Relaxed structures from a DFT study of Mn on Mo's site at the 1/2⟨111⟩ 71° mixed dislocation in Mo (Im-3m)

They can include metastable forms and reference structures, such as a clean host or a free molecule. Learned potentials proposed many of the starting structures, and made any amorphous part.

The defect in the dipole's cell (MnMo608, net moment 1.2 μB), relaxed in PBEsol with the first 411 atoms held:
609
Lattice="37.2058 0 -0.4518 1.2365 31.0146 0.4354 0 0 8.1315" pbc="T T T"
Mo 25.064 1.937 -0.149
Mo 32.927 1.933 -0.083
Mo 28.993 4.07 -0.117
Mo 36.82 4.25 -0.085
Mo 21.181 4.267 -0.144
Mo 25.13 6.333 -0.12
Mo 32.86 6.316 -0.112
Mo 17.371 6.608 -0.111
Mo 28.992 8.49 -0.117
Mo 36.648 8.634 -0.127
Mo 21.357 8.67 -0.1
Mo 13.905 9.036 0.001
Mo 17.725 11.089 -0.047
Mo 14.124 13.567 0.037
Mo 17.855 15.637 0.018
Mo 10.41 11.468 0.111
Mo 10.399 15.875 0.106
Mo 6.924 9.01 0.228
Mo 6.688 13.537 0.182
Mo 22.271 30.952 0.219
Mo 3.434 6.584 0.337
Mo 3.089 11.046 0.273
Mo 30.23 30.675 0.32
Mo 3.693 2.279 0.429
Mo 7.634 4.643 0.438
Mo 38.205 30.953 0.424
Mo 7.77 0.3 0.521
Mo 15.705 0.194 0.643
Mo 11.747 2.535 0.604
Mo 19.779 2.158 0.719
Mo 15.888 4.507 0.737
Mo 11.963 6.821 0.708
Mo 27.685 1.873 0.775
Mo 35.569 2.031 0.842
Mo 31.592 4.093 0.797
Mo 23.794 4.17 0.767
Mo 27.705 6.286 0.785
Mo 35.445 6.386 0.794
Mo 19.969 6.503 0.786
Mo 31.546 8.502 0.784
Mo 23.896 8.584 0.795
Mo 16.336 8.886 0.841
Mo 20.198 10.967 0.831
Mo 16.582 13.432 0.902
Mo 5.072 28.987 0.946
Mo 9.275 9.206 1.041
Mo 12.848 11.391 0.952
Mo 9.16 13.642 1.036
Mo 12.898 15.846 0.98
Mo 16.654 17.957 0.961
Mo 9.136 18.08 1.014
Mo 5.331 20.204 1.024
Mo 12.914 20.298 0.997
Mo 16.745 22.435 0.993
Mo 9.094 22.517 1.004
Mo 5.196 24.632 0.994
Mo 12.935 24.733 1.003
Mo 16.847 26.849 1.021
Mo 9.049 26.926 0.991
Mo 12.955 29.146 1.013
Mo 5.542 11.198 1.137
Mo 5.418 15.718 1.07
Mo 20.862 28.861 1.069
Mo 24.936 30.825 1.146
Mo 6.079 6.699 1.244
Mo 1.978 8.735 1.219
Mo 2.253 4.361 1.279
Mo 32.871 30.719 1.268
Mo 2.436 0.066 1.365
Mo 6.379 2.417 1.367
Mo 36.948 28.74 1.36
Mo 10.411 0.344 1.469
Mo 10.405 4.759 1.465
Mo 18.37 0.067 1.57
Mo 22.428 2.039 1.639
Mo 14.434 2.425 1.569
Mo 30.302 1.872 1.702
Mo 26.396 4.1 1.68
Mo 34.199 4.157 1.712
Mo 18.549 4.379 1.656
Mo 30.28 6.28 1.691
Mo 22.553 6.41 1.687
Mo 14.726 6.717 1.691
Mo 26.442 8.519 1.693
Mo 34.1 8.553 1.686
Mo 18.83 8.77 1.719
Mo 22.694 10.862 1.719
Mo 15.277 11.234 1.798
Mo 19.039 13.299 1.776
Mo 19.135 17.845 1.843
Mo 11.562 9.219 1.891
Mo 11.65 13.653 1.893
Mo 7.902 15.827 1.942
Mo 15.384 15.757 1.855
Mo 11.649 18.09 1.903
Mo 15.437 20.244 1.889
Mo 7.852 20.278 1.916
Mo 19.283 22.349 1.888
Mo 3.993 22.384 1.915
Mo 11.648 22.529 1.905
Mo 7.78 24.703 1.9
Mo 15.511 24.686 1.909
Mo 3.821 26.769 1.873
Mo 19.46 26.752 1.932
Mo 11.648 26.949 1.905
Mo 7.714 29.086 1.871
Mo 15.577 29.082 1.937
Mo 7.973 11.368 1.982
Mo 4.231 13.387 2.03
Mo 4.138 17.908 1.959
Mo 23.527 28.731 1.992
Mo 0.83 6.478 2.149
Mo 4.482 8.855 2.097
Mo 0.609 10.919 2.105
Mo 27.591 30.718 2.084
Mo 1.02 2.149 2.216
Mo 4.919 4.491 2.198
Mo 8.834 6.815 2.218
Mo 35.532 30.827 2.206
Mo 5.109 0.192 2.293
Mo 9.07 2.532 2.331
Mo 13.05 0.301 2.416
Mo 17.114 2.289 2.507
Mo 13.177 4.653 2.495
Mo 25.064 1.937 2.562
Mo 32.927 1.933 2.628
Mo 28.993 4.07 2.593
Mo 36.82 4.25 2.625
Mo 21.181 4.267 2.567
Mo 25.13 6.333 2.59
Mo 32.86 6.316 2.599
Mo 17.371 6.608 2.6
Mo 28.992 8.49 2.594
Mo 36.648 8.634 2.584
Mo 21.357 8.67 2.61
Mo 13.905 9.036 2.712
Mo 17.725 11.089 2.663
Mo 14.124 13.567 2.748
Mo 17.855 15.637 2.729
Mo 2.414 28.87 2.735
Mo 10.41 11.467 2.822
Mo 10.399 15.875 2.816
Mo 6.629 18.014 2.839
Mo 14.158 18.044 2.789
Mo 17.947 20.157 2.78
Mo 10.383 20.311 2.812
Mo 6.541 22.465 2.813
Mo 14.199 22.5 2.805
Mo 18.088 24.609 2.811
Mo 10.36 24.739 2.807
Mo 6.441 26.862 2.786
Mo 14.244 26.919 2.819
Mo 10.339 29.147 2.796
Mo 6.924 9.01 2.939
Mo 6.688 13.537 2.893
Mo 18.212 28.98 2.86
Mo 22.271 30.952 2.93
Mo 3.434 6.584 3.047
Mo 3.089 11.046 2.983
Mo 30.23 30.675 3.031
Mo 3.693 2.279 3.139
Mo 7.634 4.643 3.148
Mo 38.205 30.953 3.135
Mo 7.77 0.3 3.232
Mo 11.747 2.535 3.315
Mo 15.705 0.194 3.353
Mo 19.779 2.158 3.43
Mo 15.888 4.507 3.448
Mo 11.963 6.821 3.419
Mo 27.685 1.873 3.485
Mo 31.592 4.093 3.508
Mo 23.794 4.17 3.477
Mo 27.705 6.286 3.495
Mo 35.445 6.386 3.505
Mo 19.969 6.503 3.497
Mo 31.546 8.502 3.495
Mo 23.896 8.584 3.505
Mo 20.198 10.967 3.542
Mo 35.569 2.031 3.553
Mo 16.336 8.886 3.552
Mo 16.582 13.432 3.612
Mo 12.848 11.391 3.662
Mo 9.16 13.642 3.746
Mo 12.898 15.846 3.691
Mo 16.654 17.957 3.672
Mo 9.136 18.08 3.725
Mo 5.331 20.204 3.735
Mo 12.914 20.298 3.707
Mo 16.745 22.435 3.704
Mo 9.094 22.517 3.714
Mo 5.196 24.632 3.704
Mo 12.935 24.733 3.714
Mo 16.847 26.849 3.732
Mo 9.049 26.926 3.701
Mo 5.072 28.987 3.657
Mo 12.955 29.146 3.724
Mo 9.274 9.205 3.752
Mo 5.542 11.198 3.848
Mo 5.418 15.718 3.78
Mo 20.862 28.861 3.78
Mo 1.978 8.735 3.929
Mo 24.936 30.825 3.857
Mo 2.253 4.361 3.99
Mo 6.079 6.699 3.954
Mo 32.871 30.719 3.978
Mo 2.436 0.066 4.075
Mo 6.379 2.417 4.078
Mo 36.948 28.74 4.071
Mo 10.411 0.344 4.179
Mo 10.405 4.759 4.176
Mo 18.37 0.067 4.28
Mo 22.428 2.039 4.349
Mo 14.434 2.425 4.279
Mo 30.302 1.872 4.413
Mo 26.396 4.1 4.39
Mo 34.199 4.157 4.423
Mo 18.549 4.379 4.367
Mo 30.28 6.28 4.402
Mo 22.553 6.41 4.398
Mo 14.726 6.717 4.402
Mo 26.442 8.519 4.404
Mo 34.1 8.553 4.396
Mo 18.83 8.77 4.429
Mo 22.694 10.862 4.429
Mo 15.277 11.234 4.509
Mo 19.039 13.299 4.487
Mo 11.562 9.219 4.602
Mo 11.65 13.653 4.603
Mo 15.384 15.757 4.565
Mo 19.135 17.845 4.553
Mo 11.649 18.09 4.613
Mo 15.437 20.244 4.6
Mo 7.852 20.278 4.627
Mo 19.283 22.349 4.599
Mo 3.993 22.384 4.626
Mo 11.648 22.529 4.616
Mo 7.78 24.703 4.61
Mo 15.511 24.686 4.619
Mo 3.821 26.769 4.584
Mo 19.46 26.752 4.642
Mo 11.648 26.949 4.616
Mo 7.714 29.086 4.581
Mo 15.577 29.082 4.647
Mo 7.973 11.368 4.693
Mo 4.231 13.387 4.741
Mo 7.902 15.827 4.653
Mo 4.138 17.908 4.669
Mo 23.527 28.731 4.703
Mo 4.482 8.855 4.808
Mo 0.609 10.919 4.816
Mo 27.591 30.718 4.794
Mo 1.02 2.149 4.926
Mo 4.919 4.491 4.909
Mo 0.83 6.478 4.86
Mo 8.834 6.815 4.928
Mo 35.532 30.827 4.917
Mo 5.109 0.192 5.004
Mo 9.07 2.532 5.041
Mo 13.05 0.301 5.126
Mo 17.114 2.289 5.218
Mo 13.177 4.653 5.205
Mo 25.064 1.937 5.272
Mo 32.927 1.933 5.338
Mo 28.993 4.07 5.304
Mo 36.82 4.25 5.336
Mo 21.181 4.267 5.277
Mo 25.13 6.333 5.301
Mo 32.86 6.316 5.309
Mo 17.371 6.608 5.31
Mo 28.992 8.49 5.304
Mo 36.648 8.634 5.294
Mo 21.357 8.67 5.321
Mo 13.905 9.036 5.422
Mo 17.725 11.089 5.374
Mo 17.855 15.637 5.439
Mo 2.414 28.87 5.445
Mo 10.41 11.467 5.532
Mo 14.124 13.567 5.459
Mo 10.399 15.875 5.527
Mo 14.158 18.044 5.5
Mo 17.947 20.157 5.49
Mo 10.383 20.311 5.522
Mo 6.541 22.465 5.524
Mo 14.199 22.5 5.516
Mo 18.088 24.609 5.522
Mo 10.36 24.739 5.518
Mo 6.441 26.862 5.497
Mo 14.244 26.919 5.529
Mo 10.339 29.147 5.507
Mo 6.924 9.01 5.649
Mo 6.688 13.537 5.603
Mo 6.629 18.014 5.55
Mo 18.212 28.98 5.57
Mo 22.271 30.952 5.64
Mo 3.089 11.046 5.694
Mo 30.23 30.675 5.741
Mo 3.693 2.279 5.85
Mo 3.434 6.584 5.758
Mo 38.205 30.953 5.845
Mo 7.77 0.3 5.942
Mo 7.634 4.642 5.859
Mo 11.747 2.535 6.025
Mo 15.705 0.194 6.064
Mo 19.779 2.158 6.14
Mo 11.963 6.821 6.129
Mo 27.685 1.873 6.196
Mo 31.592 4.093 6.218
Mo 23.794 4.17 6.188
Mo 15.888 4.507 6.158
Mo 27.705 6.286 6.206
Mo 35.445 6.386 6.215
Mo 19.969 6.503 6.207
Mo 31.546 8.502 6.205
Mo 23.896 8.584 6.216
Mo 35.569 2.031 6.263
Mo 16.336 8.886 6.262
Mo 20.198 10.967 6.252
Mo 16.582 13.432 6.323
Mo 12.848 11.39 6.373
Mo 12.898 15.846 6.401
Mo 16.654 17.957 6.382
Mo 9.136 18.08 6.435
Mo 5.331 20.204 6.445
Mo 12.914 20.298 6.418
Mo 16.745 22.435 6.415
Mo 9.094 22.517 6.425
Mo 5.196 24.632 6.415
Mo 12.935 24.733 6.424
Mo 16.847 26.849 6.442
Mo 9.049 26.926 6.412
Mo 5.072 28.987 6.367
Mo 12.955 29.146 6.434
Mo 9.274 9.206 6.463
Mo 9.16 13.642 6.457
Mo 5.418 15.718 6.491
Mo 20.862 28.861 6.49
Mo 1.978 8.735 6.64
Mo 5.542 11.198 6.558
Mo 24.936 30.826 6.567
Mo 2.253 4.361 6.7
Mo 6.079 6.699 6.665
Mo 32.871 30.719 6.689
Mo 2.436 0.066 6.786
Mo 6.379 2.417 6.789
Mo 36.948 28.74 6.781
Mo 10.411 0.344 6.89
Mo 10.405 4.758 6.887
Mo 18.37 0.067 6.991
Mo 14.434 2.425 6.99
Mo 30.302 1.872 7.124
Mo 22.428 2.039 7.06
Mo 26.396 4.1 7.101
Mo 34.199 4.157 7.134
Mo 18.549 4.379 7.078
Mo 30.28 6.28 7.113
Mo 22.553 6.41 7.109
Mo 14.726 6.717 7.113
Mo 26.442 8.519 7.115
Mo 34.1 8.553 7.107
Mo 18.83 8.77 7.14
Mo 22.694 10.862 7.14
Mo 15.277 11.234 7.22
Mo 19.039 13.299 7.198
Mo 11.562 9.219 7.313
Mo 11.65 13.653 7.314
Mo 15.384 15.757 7.276
Mo 19.135 17.845 7.264
Mo 11.649 18.09 7.324
Mo 15.437 20.244 7.311
Mo 7.852 20.278 7.338
Mo 19.283 22.349 7.31
Mo 3.993 22.384 7.337
Mo 11.648 22.529 7.327
Mo 7.78 24.703 7.321
Mo 15.511 24.686 7.33
Mo 3.821 26.769 7.295
Mo 11.648 26.949 7.327
Mo 7.714 29.086 7.292
Mo 7.973 11.368 7.404
Mo 7.902 15.827 7.364
Mo 4.138 17.908 7.38
Mo 19.46 26.752 7.353
Mo 23.527 28.731 7.413
Mo 15.577 29.082 7.358
Mo 4.482 8.855 7.519
Mo 0.609 10.919 7.527
Mo 4.231 13.387 7.452
Mo 27.591 30.718 7.504
Mo 1.02 2.149 7.637
Mo 4.919 4.491 7.62
Mo 0.83 6.478 7.571
Mo 8.834 6.815 7.639
Mo 35.532 30.827 7.627
Mo 5.109 0.192 7.715
Mo 13.05 0.301 7.837
Mo 9.07 2.532 7.752
Mo 17.114 2.289 7.929
Mo 13.177 4.653 7.916
Mo 14.158 18.044 8.211
Mo 17.947 20.157 8.201
Mo 10.383 20.311 8.233
Mo 6.541 22.465 8.235
Mo 14.199 22.5 8.227
Mo 18.088 24.609 8.233
Mo 10.36 24.739 8.229
Mo 6.441 26.862 8.208
Mo 14.244 26.919 8.24
Mo 2.414 28.87 8.156
Mo 10.339 29.147 8.218
Mo 6.629 18.014 8.261
Mo 18.212 28.98 8.281
Mo 36.501 13.113 -0.171
Mo 32.734 15.2 -0.156
Mo 32.788 10.743 -0.128
Mo 25.205 10.777 -0.1
Mo 28.993 12.934 -0.114
Mo 21.507 13.175 -0.054
Mo 25.261 15.267 -0.066
Mo 21.605 17.721 0.012
Mo 25.375 19.786 -0.01
Mo 21.814 22.248 0.07
Mo 25.914 24.299 0.097
Mo 22.093 26.639 0.133
Mo 2.948 15.582 0.2
Mo 26.209 28.592 0.22
Mo 30.235 26.249 0.321
Mo 34.26 28.6 0.421
Mo 34.56 24.316 0.544
Mo 35.085 19.821 0.65
Mo 35.218 15.305 0.718
Mo 31.469 17.399 0.738
Mo 31.358 21.787 0.736
Mo 27.727 10.723 0.792
Mo 35.309 10.816 0.764
Mo 31.504 12.943 0.774
Mo 23.989 13.064 0.828
Mo 27.744 15.175 0.809
Mo 27.82 19.625 0.819
Mo 20.322 15.51 0.894
Mo 24.066 17.589 0.887
Mo 24.311 22.132 0.948
Mo 20.445 20.052 0.957
Mo 1.454 22.282 1.022
Mo 20.673 24.514 1.002
Mo 1.182 26.656 0.961
Mo 1.662 17.778 1.082
Mo 28.674 24.187 1.075
Mo 24.755 26.511 1.052
Mo 1.77 13.243 1.158
Mo 28.895 28.48 1.184
Mo 33.004 26.371 1.35
Mo 37.542 19.973 1.515
Mo 37.204 24.433 1.452
Mo 37.688 15.44 1.588
Mo 33.945 17.487 1.605
Mo 33.706 22.008 1.557
Mo 30.257 10.71 1.687
Mo 26.485 12.98 1.711
Mo 34.01 13.008 1.659
Mo 30.24 15.152 1.68
Mo 26.525 17.456 1.75
Mo 30.234 19.553 1.656
Mo 22.789 15.385 1.77
Mo 22.921 19.93 1.836
Mo 26.745 21.981 1.785
Mo 23.271 24.409 1.9
Mo 27.467 26.36 2.005
Mo 31.57 28.483 2.168
Mo 31.803 24.192 2.277
Mo 35.72 26.527 2.301
Mo 36.152 22.161 2.402
Mo 36.501 13.113 2.54
Mo 36.404 17.634 2.469
Mo 32.656 19.65 2.515
Mo 32.788 10.743 2.582
Mo 25.205 10.777 2.61
Mo 28.992 12.933 2.597
Mo 32.733 15.203 2.552
Mo 25.26 15.266 2.644
Mo 28.996 17.374 2.604
Mo 29.082 21.793 2.607
Mo 21.507 13.175 2.656
Mo 21.606 17.722 2.723
Mo 25.378 19.786 2.698
Mo 2.823 20.1 2.846
Mo 21.814 22.248 2.781
Mo 25.916 24.299 2.808
Mo 2.604 24.54 2.802
Mo 22.093 26.639 2.843
Mo 2.948 15.582 2.911
Mo 26.209 28.591 2.931
Mo 30.235 26.25 3.033
Mo 34.26 28.599 3.131
Mo 34.56 24.317 3.255
Mo 35.219 15.304 3.429
Mo 35.085 19.821 3.365
Mo 27.728 10.723 3.503
Mo 35.309 10.816 3.475
Mo 31.504 12.943 3.484
Mo 23.988 13.065 3.538
Mo 27.748 15.183 3.522
Mo 31.476 17.385 3.465
Mo 27.805 19.628 3.549
Mo 31.365 21.807 3.458
Mo 20.322 15.51 3.605
Mo 24.066 17.59 3.598
Mo 20.446 20.052 3.668
Mo 24.312 22.131 3.658
Mo 1.454 22.282 3.732
Mo 20.673 24.514 3.713
Mo 1.181 26.656 3.671
Mo 1.661 17.777 3.792
Mo 28.68 24.185 3.793
Mo 24.755 26.511 3.762
Mo 1.77 13.244 3.869
Mo 28.895 28.48 3.895
Mo 33.004 26.371 4.06
Mo 37.546 19.973 4.226
Mo 37.205 24.433 4.162
Mo 37.688 15.44 4.299
Mo 33.945 17.486 4.319
Mo 33.709 22.007 4.273
Mo 30.258 10.71 4.397
Mo 26.485 12.979 4.421
Mo 34.009 13.009 4.369
Mo 30.242 15.152 4.395
Mo 30.229 19.553 4.408
Mo 22.789 15.384 4.481
Mo 26.525 17.457 4.463
Mo 22.925 19.93 4.547
Mo 26.749 21.983 4.501
Mo 23.272 24.41 4.61
Mo 27.467 26.36 4.716
Mo 31.57 28.483 4.878
Mo 31.809 24.194 4.995
Mo 35.72 26.527 5.011
Mo 36.153 22.162 5.112
Mo 36.404 17.633 5.18
Mo 32.642 19.647 5.245
Mo 32.788 10.743 5.293
Mo 25.205 10.777 5.321
Mo 28.992 12.934 5.307
Mo 36.501 13.112 5.25
Mo 32.737 15.195 5.265
Mo 29.003 17.388 5.331
Mo 29.09 21.772 5.33
Mo 21.507 13.175 5.367
Mo 25.26 15.267 5.355
Mo 21.605 17.722 5.433
Mo 25.378 19.787 5.413
Mo 21.814 22.248 5.492
Mo 25.917 24.298 5.519
Mo 2.604 24.54 5.512
Mo 2.949 15.582 5.621
Mo 2.824 20.1 5.557
Mo 22.093 26.639 5.553
Mo 26.209 28.592 5.641
Mo 30.235 26.25 5.745
Mo 34.26 28.6 5.842
Mo 34.561 24.317 5.966
Mo 35.218 15.305 6.139
Mo 35.088 19.82 6.073
Mo 27.727 10.723 6.213
Mo 35.309 10.816 6.185
Mo 31.503 12.944 6.195
Mo 23.988 13.065 6.248
Mo 27.746 15.18 6.231
Mo 31.47 17.394 6.18
Mo 31.363 21.782 6.182
Mo 20.322 15.51 6.315
Mo 24.066 17.59 6.308
Mo 27.823 19.623 6.268
Mo 20.446 20.052 6.378
Mo 24.312 22.131 6.368
Mo 1.454 22.283 6.443
Mo 20.673 24.514 6.423
Mo 1.181 26.656 6.382
Mo 1.661 17.777 6.503
Mo 28.676 24.18 6.503
Mo 24.754 26.511 6.472
Mo 1.77 13.243 6.579
Mo 28.895 28.479 6.605
Mo 33.006 26.372 6.771
Mo 37.545 19.973 6.937
Mo 37.205 24.433 6.873
Mo 37.688 15.439 7.009
Mo 33.941 17.489 7.028
Mo 33.706 22.004 6.979
Mo 30.257 10.71 7.108
Mo 26.484 12.978 7.131
Mo 34.01 13.008 7.08
Mo 30.241 15.155 7.103
Mn 30.232 19.518 7.097
Mo 22.788 15.384 7.191
Mo 26.529 17.459 7.172
Mo 26.749 21.978 7.211
Mo 22.922 19.93 7.257
Mo 23.272 24.41 7.321
Mo 27.466 26.361 7.425
Mo 31.57 28.483 7.589
Mo 31.808 24.188 7.699
Mo 35.721 26.527 7.722
Mo 36.152 22.162 7.823
Mo 36.404 17.634 7.89
Mo 32.638 19.645 7.928
Mo 29.001 17.382 8.021
Mo 29.084 21.767 8.015
Mo 2.604 24.54 8.223
Mo 2.823 20.1 8.267
